Relaxed crystal structures

Rb4Hf5O12 (P-3m1), relaxed in r2SCAN:
{"group": "P-3m1", "cell": {"a": 5.85, "c": 10.396}, "sites": [["Rb", "2c", 0, 0, 0.3324], ["Rb", "2d", "1/3", "2/3", 0.1207], ["Hf", "1a", 0, 0, 0], ["Hf", "2d", "1/3", "2/3", 0.4772], ["Hf", "2d", "1/3", "2/3", 0.7853], ["O", "6i", 0.1655, 0.8345, 0.8793], ["O", "6i", 0.49, 0.51, 0.6218]]}

KNa3Hf2O6 (P63/mcm), relaxed in r2SCAN:
{"group": "P6_3/mcm", "cell": {"a": 5.733, "c": 11.263}, "sites": [["K", "2b", 0, 0, 0], ["Na", "6g", 0.3294, 0, 0.25], ["Hf", "4d", "1/3", "2/3", 0], ["O", "12k", 0.3951, 0, 0.6044]]}
